Relaxed surfaces of NiMoP2O9 (Pnma)

Miller indices refer to the conventional cell with roughly a = 14.0 Å, b = 6.4 Å, c = 8.0 Å. A slab's termination, or an adsorbate's site, needn't be the most stable one. Unless it was free, the lattice is the bulk crystal's, which may come from another functional.

A (001) slab (4 Mo, 4 Ni, 36 O and 8 P atoms, net moment 8 μB), relaxed in RPBE with the first 36 atoms held:
52
Lattice="6.4578 0 0 0 14.0811 0 0 0 24.1242" pbc="T T F"
O 4.843 7.977 5.99
O 1.614 6.967 6.112
O 4.843 10.557 6.641
P 1.614 7.705 7.39
Mo 4.843 8.746 7.484
O 0.358 8.627 7.704
O 2.871 8.627 7.704
P 4.843 11.468 7.986
O 3.575 12.375 8.01
O 6.112 12.375 8.01
O 1.614 3.813 8.562
O 1.614 6.688 8.679
O 4.843 7.396 9.009
O 4.843 10.256 8.989
Ni 0.069 13.96 9.03
Ni 3.16 13.96 9.03
O 0.318 1.804 9.568
O 2.911 1.804 9.568
P 1.614 2.596 9.602
O 3.588 5.376 9.828
O 6.099 5.376 9.828
Mo 1.614 5.293 9.959
P 4.843 6.266 10.078
O 1.614 13.243 10.14
O 4.843 13.84 10.105
O 1.614 10.639 10.716
O 1.614 3.599 10.909
O 1.614 6.203 11.485
O 4.843 6.8 11.519
P 4.843 13.306 11.546
Mo 1.614 12.334 11.666
O 3.588 12.417 11.796
O 6.099 12.417 11.796
P 1.614 9.636 12.022
O 0.318 8.845 12.056
O 2.911 8.845 12.056
O 4.843 0.393 12.542
O 4.843 3.594 12.59
Ni 0.081 6.96 12.608
Ni 3.148 6.96 12.608
O 1.614 13.793 12.903
O 1.614 10.855 13.062
O 0.351 1.753 13.697
O 2.878 1.753 13.697
P 4.843 4.642 13.741
O 3.578 5.556 13.805
O 6.109 5.556 13.805
Mo 4.843 1.87 13.964
P 1.614 0.848 14.08
O 4.843 3.608 14.975
O 1.614 0.249 15.429
O 4.843 1.056 15.426

A (001) slab with H added as an adsorbate (1 H, 4 Mo, 4 Ni, 36 O and 8 P atoms, net moment 7 μB), relaxed in RPBE with the first 36 atoms held:
53
Lattice="6.4578 0 0 0 14.0811 0 0 0 24.1242" pbc="T T F"
O 4.843 7.977 5.99
O 1.614 6.967 6.112
O 4.843 10.557 6.641
P 1.614 7.705 7.39
Mo 4.843 8.746 7.484
O 0.358 8.627 7.704
O 2.871 8.627 7.704
P 4.843 11.468 7.986
O 3.575 12.375 8.01
O 6.112 12.375 8.01
O 1.614 3.813 8.562
O 1.614 6.688 8.679
O 4.843 7.396 9.009
O 4.843 10.256 8.989
Ni 0.069 13.96 9.03
Ni 3.16 13.96 9.03
O 0.318 1.804 9.568
O 2.911 1.804 9.568
P 1.614 2.596 9.602
O 3.588 5.376 9.828
O 6.099 5.376 9.828
Mo 1.614 5.293 9.959
P 4.843 6.266 10.078
O 1.614 13.243 10.14
O 4.843 13.84 10.105
O 1.614 10.639 10.716
O 1.614 3.599 10.909
O 1.614 6.203 11.485
O 4.843 6.8 11.519
P 4.843 13.306 11.546
Mo 1.614 12.334 11.666
O 3.588 12.417 11.796
O 6.099 12.417 11.796
P 1.614 9.636 12.022
O 0.318 8.845 12.056
O 2.911 8.845 12.056
O 4.832 0.402 12.568
O 4.829 3.528 12.647
Ni 0.091 6.973 12.582
Ni 3.138 6.973 12.586
O 1.614 10.836 13.073
O 1.628 13.804 13.054
O 0.396 1.89 13.568
O 2.884 1.781 13.84
P 4.841 4.665 13.774
O 3.553 5.503 13.794
O 6.128 5.506 13.786
Mo 4.868 1.911 13.893
P 1.579 0.968 13.964
O 4.862 3.596 14.99
O 5.079 1.108 15.383
O 1.454 0.511 15.481
H 0.532 0.561 15.815
